Relaxed surfaces of Ti6PtIn (Pm-3)

Miller indices refer to the conventional cell with roughly a = 5.1 Å. A slab's termination, or an adsorbate's site, needn't be the most stable one. Unless it was free, the lattice is the bulk crystal's, which may come from another functional.

A (100) slab (4 In, 4 Pt and 24 Ti atoms), relaxed in r2SCAN with the first 16 atoms held:
32
Lattice="7.2455 0 0 0 7.2587 0 0 0 23.6201" pbc="T T F"
Ti 2.675 0.919 9.913
Ti 0.948 2.657 9.921
Pt 3.623 3.603 9.917
Ti 6.297 4.548 9.913
Ti 4.571 6.287 9.921
Pt 0 7.232 9.917
Ti 5.439 1.786 11.142
Ti 1.816 5.415 11.142
Ti 0.868 0.831 12.478
Ti 2.754 2.732 12.484
In 0 3.596 12.481
Ti 4.491 4.46 12.478
Ti 6.377 6.362 12.484
In 3.623 7.226 12.481
Ti 5.429 1.777 13.82
Ti 1.806 5.407 13.82
In 0.018 3.625 7.161
In 3.641 7.254 7.161
Ti 0.965 0.908 7.556
Ti 2.694 2.711 7.584
Ti 4.587 4.538 7.556
Ti 6.317 6.34 7.584
Ti 5.455 1.798 8.539
Ti 1.832 5.428 8.539
Ti 2.689 0.898 15.028
Ti 0.916 2.644 15.029
Pt 3.613 3.583 15.006
Ti 6.312 4.527 15.028
Ti 4.539 6.273 15.029
Pt 7.236 7.212 15.006
Ti 5.431 1.758 16.174
Ti 1.808 5.388 16.174

A (100) slab (4 In, 4 Pt and 24 Ti atoms, net moment 5 μB), relaxed in r2SCAN with the first 14 atoms held:
32
Lattice="7.2455 0 0 0 7.2587 0 0 0 24.956" pbc="T T F"
Ti 0.868 0.844 11.136
Ti 2.754 2.745 11.142
In 0 3.61 11.139
Ti 4.491 4.474 11.136
Ti 6.377 6.375 11.142
In 3.623 7.239 11.139
Ti 5.429 1.791 12.478
Ti 1.806 5.42 12.478
Ti 2.675 0.919 13.699
Ti 0.948 2.657 13.707
Pt 3.623 3.603 13.703
Ti 6.297 4.548 13.699
Ti 4.571 6.287 13.707
Pt 0 7.232 13.703
Ti 1.827 5.421 7.429
Ti 2.696 0.946 8.61
Ti 0.948 2.652 8.618
Ti 6.246 4.553 8.59
Ti 4.636 6.294 8.607
Pt 3.548 3.678 8.702
Pt 0.088 7.182 8.701
Ti 5.432 1.805 9.629
Ti 1.804 5.431 9.801
Ti 5.455 1.774 15.029
Ti 1.817 5.416 15.062
Ti 0.851 0.908 16.081
Ti 2.786 2.694 16.085
Ti 4.539 4.445 16.104
Ti 6.292 6.367 16.089
In 0.061 3.66 16.453
In 3.556 7.179 16.455
Ti 5.561 1.656 17.507

A (111) slab (8 In, 8 Pt and 48 Ti atoms, net moment 0.5 μB), relaxed in r2SCAN:
64
Lattice="7.2587 0 0 0.0264 12.5572 0 0 0 26.5354" pbc="T T F"
In 0.111 12.537 7.246
Ti 2.903 0.098 8.145
Ti 5.736 2.357 8.124
Ti 2.223 3.6 8.15
Ti 6.015 10.053 8.12
Ti 6.591 6.494 8.165
Ti 2.006 8.8 8.15
Pt 7.21 4.203 9.043
Pt 3.689 10.43 9.105
Ti 4.44 4.791 9.493
Ti 1.859 6.31 9.541
Ti 4.502 7.72 9.484
Ti 5.58 0.041 9.584
Ti 0.924 1.465 9.562
Ti 0.857 11.026 9.605
In 3.646 2.082 10.182
In 7.242 8.377 10.223
Ti 6.374 2.573 11.032
Ti 1.883 4.262 11.016
Ti 6.263 5.78 11.03
Ti 2.74 8.786 11.043
Ti 5.486 10.494 11.066
Ti 2.697 12.043 11.073
Pt 3.636 6.268 11.781
Pt 7.279 12.555 11.806
Ti 1.833 2.047 12.537
Ti 4.486 3.665 12.541
Ti 4.566 0.558 12.567
Ti 0.936 6.842 12.557
Ti 5.461 8.315 12.571
Ti 0.857 9.943 12.557
In 7.265 4.189 13.247
In 3.623 10.444 13.288
Ti 1.77 0.028 13.999
Ti 6.296 1.518 13.969
Ti 2.772 4.689 13.978
Ti 5.427 6.318 13.964
Ti 2.693 7.791 13.979
Ti 6.402 10.968 13.994
Pt 3.609 2.077 14.73
Pt 7.252 8.364 14.755
Ti 0.932 2.59 15.462
Ti 5.402 4.138 15.47
Ti 0.889 5.846 15.492
Ti 4.625 8.852 15.506
Ti 1.746 10.37 15.52
Ti 4.514 12.059 15.504
In 3.646 6.255 16.313
In 7.242 12.551 16.353
Ti 2.772 3.606 16.931
Ti 2.679 0.61 16.973
Ti 5.282 2.034 16.951
Ti 1.771 8.322 16.994
Ti 6.448 9.841 17.043
Ti 6.386 6.913 17.052
Pt 7.199 4.203 17.43
Pt 3.678 10.429 17.493
Ti 0.7 1.978 18.391
Ti 4.873 4.579 18.415
Ti 1.623 5.833 18.385
Ti 4.297 8.139 18.371
Ti 1.406 11.032 18.386
Ti 5.152 12.275 18.411
In 3.519 2.095 19.29

A (110) slab (6 In, 6 Pt and 36 Ti atoms, net moment 5.9 μB), relaxed in r2SCAN:
48
Lattice="7.2587 0 0 0.0264 10.256 0 0 0 25.5783" pbc="T T F"
Ti 5.16 1.026 7.758
Ti 5.224 4.177 7.797
Ti 2.797 2.576 8.209
Ti 1.233 5.081 8.302
Ti 1.23 0.024 8.36
Ti 2.786 7.653 8.434
In 7.219 7.693 8.898
In 0.018 2.556 8.971
Pt 3.584 5.206 9.306
Pt 3.613 10.177 9.309
Ti 4.567 2.555 10.026
Ti 6.41 0.005 10.095
Ti 6.395 5.123 10.094
Ti 4.531 7.713 10.073
Ti 1.771 1.24 10.96
Ti 1.775 3.895 10.975
Ti 1.748 6.381 10.962
Ti 1.753 8.991 10.995
Ti 4.597 0.002 11.859
Ti 6.424 2.568 11.924
Ti 4.601 5.125 11.868
Ti 6.404 7.695 11.866
In 3.636 2.564 12.789
Pt 7.268 5.138 12.802
In 3.649 7.692 12.789
Pt 0.03 10.246 12.776
Ti 2.671 0.003 13.711
Ti 0.848 2.56 13.655
Ti 2.675 5.126 13.72
Ti 0.895 7.689 13.713
Ti 5.497 1.233 14.603
Ti 5.501 3.888 14.618
Ti 5.545 6.393 14.583
Ti 5.551 9.003 14.616
Ti 0.877 0.005 15.485
Ti 0.862 5.123 15.483
Ti 2.767 7.671 15.505
Ti 2.705 2.573 15.553
Pt 3.685 5.207 16.269
Pt 3.715 10.178 16.273
In 7.254 2.572 16.608
In 0.079 7.691 16.68
Ti 4.513 7.731 17.144
Ti 6.042 5.104 17.218
Ti 6.039 0.047 17.277
Ti 4.475 2.552 17.369
Ti 2.048 0.951 17.781
Ti 2.112 4.102 17.82

A (211) slab (10 In, 10 Pt and 60 Ti atoms), relaxed in r2SCAN:
80
Lattice="7.2587 0 0 -0.0264 17.7531 0 0 0 24.1736" pbc="T T F"
Ti 2.14 5.103 7.541
Ti 2.127 13.979 7.541
Ti 4.766 0.429 7.604
Ti 4.753 9.305 7.604
In 0.101 1.612 7.698
In 0.088 10.489 7.698
Ti 5.456 3.872 7.817
Ti 5.443 12.748 7.817
Ti 1.79 8.159 7.896
Ti 1.777 17.035 7.896
Pt 7.133 6.001 8.202
Pt 7.119 14.877 8.202
Ti 4.368 6.6 8.367
Ti 4.354 15.476 8.367
Ti 2.854 2.118 8.473
Ti 2.841 10.994 8.473
Ti 6.346 8.154 9.406
Ti 6.333 17.031 9.406
Ti 0.843 3.647 9.576
Ti 0.829 12.524 9.576
Ti 5.479 2.218 9.948
Ti 5.466 11.094 9.948
In 3.595 4.416 9.981
Ti 1.882 6.744 9.984
Pt 3.629 8.857 9.988
In 3.582 13.293 9.981
Ti 1.869 15.62 9.984
Pt 3.616 17.733 9.988
Ti 0.987 0.781 10.499
Ti 6.368 5.131 10.521
Ti 0.974 9.657 10.499
Ti 6.355 14.007 10.521
Ti 2.714 2.174 11.545
Ti 2.701 11.05 11.545
Ti 4.49 6.692 11.558
Ti 4.477 15.569 11.558
Ti 5.463 0.758 11.991
Ti 5.449 9.634 11.991
Pt 0.013 2.952 12.087
In 0.007 7.39 12.087
Pt 0 11.828 12.087
In -0.007 16.267 12.087
Ti 1.823 5.146 12.183
Ti 1.809 14.022 12.183
Ti 4.571 3.73 12.628
Ti 2.782 8.088 12.616
Ti 4.558 12.606 12.628
Ti 2.768 16.964 12.616
Ti 0.917 0.772 13.653
Ti 6.298 5.123 13.675
Ti 0.904 9.649 13.653
Ti 6.285 13.999 13.675
In 3.69 1.487 14.193
Ti 1.806 3.686 14.225
Pt 3.643 5.923 14.185
Ti 5.39 8.036 14.189
In 3.677 10.364 14.193
Ti 1.793 12.562 14.225
Pt 3.63 14.8 14.185
Ti 5.377 16.913 14.189
Ti 6.442 2.256 14.598
Ti 6.429 11.133 14.598
Ti 0.926 6.626 14.768
Ti 0.913 15.502 14.768
Ti 4.431 3.786 15.7
Ti 4.418 12.662 15.7
Ti 2.904 8.18 15.807
Ti 2.891 17.057 15.807
Pt 0.139 8.779 15.972
Pt 0.126 17.656 15.972
Ti 5.482 6.621 16.278
Ti 5.469 15.498 16.278
Ti 1.829 2.032 16.357
Ti 1.816 10.908 16.357
In 7.184 4.291 16.476
In 7.171 13.168 16.476
Ti 5.145 0.801 16.633
Ti 2.519 5.475 16.57
Ti 5.132 9.677 16.633
Ti 2.506 14.351 16.57

A (201) slab (10 In, 10 Pt and 60 Ti atoms), relaxed in r2SCAN:
80
Lattice="10.256 0 0 5.1 11.4749 0 0 0 26.1582" pbc="T T F"
In 7.708 7.966 7.261
Ti 2.353 0.956 8.018
Ti 7.844 0.957 8.028
Ti 5.164 8.736 8.406
Ti 10.307 8.684 8.392
Ti 5.078 2.595 8.488
Ti 10.202 2.819 8.456
Ti 3.854 5.954 8.637
Ti 8.978 5.786 8.685
Pt 5.098 11.401 8.663
Pt 10.293 11.435 8.683
Ti 6.334 5.894 8.766
Ti 11.415 5.936 8.751
Ti 7.773 10.331 9.06
Ti 12.798 10.355 9.097
In 2.541 3.485 9.442
In 7.638 3.422 9.513
Ti 7.714 8.034 10.218
Ti 12.849 8.031 10.2
Ti 1.236 1.177 10.746
Ti 6.366 1.15 10.791
Ti 3.865 1.186 10.789
Ti 9.025 1.168 10.821
Ti 5.096 3.948 10.757
Ti 10.239 3.973 10.798
Pt 5.121 6.913 10.841
Pt 10.251 6.905 10.846
Ti 10.251 9.642 10.764
Ti 5.12 9.654 10.763
Ti 7.683 5.738 11.348
Ti 2.572 5.764 11.332
In 7.673 10.353 11.936
In 12.8 10.341 11.953
Ti 2.549 3.379 12.493
Ti 7.673 3.364 12.526
Ti 5.108 5.151 13.002
Ti 10.233 5.153 13.015
Pt 5.119 2.3 13.079
Pt 10.247 2.3 13.079
Ti 3.866 8.035 13.081
Ti 6.348 8.037 13.075
Ti 8.99 8.039 13.084
Ti 11.471 8.04 13.077
Ti 5.104 10.922 13.143
Ti 10.229 10.924 13.156
Ti 2.564 1.237 13.632
Ti 7.688 1.221 13.666
In 7.664 5.722 14.222
In 12.793 5.734 14.205
Ti 7.655 10.338 14.81
Ti 12.765 10.311 14.827
Ti 11.468 3.432 15.338
Pt 5.086 9.17 15.313
Pt 10.216 9.162 15.317
Ti 10.255 0.627 15.361
Ti 5.142 0.651 15.402
Ti 6.372 3.414 15.369
Ti 9.001 3.423 15.413
Ti 3.872 3.45 15.367
Ti 5.087 6.433 15.394
Ti 10.217 6.421 15.395
Ti 7.623 8.041 15.94
Ti 12.744 8.044 15.959
In 2.6 1.178 16.645
In 7.696 1.115 16.716
Ti 7.564 5.744 17.098
Ti 12.795 5.72 17.062
Ti 14.179 10.138 17.407
Ti 9.003 10.181 17.393
Pt 5.044 4.64 17.475
Pt 10.238 4.674 17.495
Ti 11.483 10.12 17.522
Ti 6.36 10.289 17.474
Ti 10.291 1.781 17.702
Ti 5.159 2.006 17.67
Ti 10.173 7.339 17.752
Ti 5.03 7.391 17.766
Ti 2.393 3.643 18.13
Ti 7.884 3.644 18.14
In 7.629 8.109 18.898

A (221) slab (12 In, 12 Pt and 72 Ti atoms, net moment 4.7 μB), relaxed in r2SCAN:
96
Lattice="7.2587 0 0 0.0528 21.754 0 0 0 25.016" pbc="T T F"
Ti 0.834 2.345 7.417
Ti 6.293 7.375 7.574
Pt 7.266 4.829 7.781
Ti 5.322 0.173 8.014
In 3.532 7.393 8.056
Ti 1.589 10.959 8.104
In 0.056 18.225 8.066
Ti 2.798 4.558 8.244
Ti 4.924 9.901 8.341
Ti 6.54 15.476 8.325
Ti 1.353 20.83 8.296
Ti 5.374 2.904 8.618
Ti 1.73 13.902 8.804
Ti 2.75 1.633 9.034
Ti 6.466 12.489 8.976
Ti 4.465 18.123 9.012
Ti 0.899 7.011 9.117
Pt 7.233 9.534 9.261
Pt 3.679 20.617 9.344
Ti 5.353 5.346 9.537
Ti 1.774 16.269 9.569
In 3.699 12.1 9.78
In 0.032 1.186 9.896
Ti 4.708 14.843 9.949
Ti 1.023 3.922 9.954
Ti 6.473 20.21 9.976
Ti 2.832 9.381 10.054
Ti 5.357 7.845 10.386
Ti 1.777 18.766 10.408
Ti 6.413 17.272 10.738
Ti 4.545 0.986 10.762
Pt 3.644 3.609 10.802
Ti 2.748 6.362 10.777
Ti 0.919 11.832 10.76
Pt 7.29 14.522 10.826
Ti 5.463 10.277 11.23
Ti 1.822 21.097 11.269
Ti 0.952 8.791 11.634
In 3.674 16.921 11.62
Ti 4.666 19.613 11.64
Ti 6.349 3.294 11.698
In 7.249 6.041 11.663
Ti 2.755 14.169 11.662
Ti 1.801 1.847 12.122
Ti 5.494 12.768 12.068
Ti 6.412 0.318 12.545
Ti 4.503 5.732 12.471
Pt 3.667 8.478 12.507
Ti 2.818 11.225 12.539
Ti 0.89 16.58 12.477
Pt 7.3 19.327 12.509
Ti 1.855 4.203 12.894
Ti 5.473 15.036 12.948
Ti 4.565 2.756 13.318
In 3.665 0.01 13.353
Ti 6.301 8.192 13.376
In 0.034 10.884 13.396
Ti 0.953 13.635 13.354
Ti 2.757 19.013 13.382
Ti 1.886 6.707 13.747
Ti 5.505 17.528 13.786
Pt 0.012 2.442 14.214
Pt 3.678 13.283 14.19
Ti 0.96 21.443 14.239
Ti 6.369 5.064 14.254
Ti 4.554 10.533 14.278
Ti 2.79 15.973 14.256
Ti 1.932 9.038 14.608
Ti 5.611 19.96 14.63
Ti 4.495 7.595 15.04
Ti 0.876 18.423 14.962
Ti 2.633 2.129 15.062
In 3.623 4.864 15.12
Ti 6.259 12.961 15.067
In 7.268 15.705 15.236
Ti 1.934 11.535 15.447
Ti 5.561 0.705 15.479
Pt 0.03 7.188 15.672
Pt 3.734 18.271 15.755
Ti 2.81 20.793 15.899
Ti 0.905 4.417 15.982
Ti 6.502 9.681 16.004
Ti 4.502 15.315 16.04
Ti 1.978 13.902 16.212
Ti 5.54 3.147 16.398
Ti 2.356 6.975 16.72
Ti 4.427 12.329 16.691
Ti 6.043 17.904 16.675
Ti 0.858 1.493 16.772
Ti 2.12 16.845 16.912
Ti 5.593 5.878 17.002
In 3.652 9.58 16.95
In 0.177 20.412 16.96
Pt 3.649 1.222 17.235
Ti 4.674 20.429 17.442
Ti 2.821 3.705 17.599
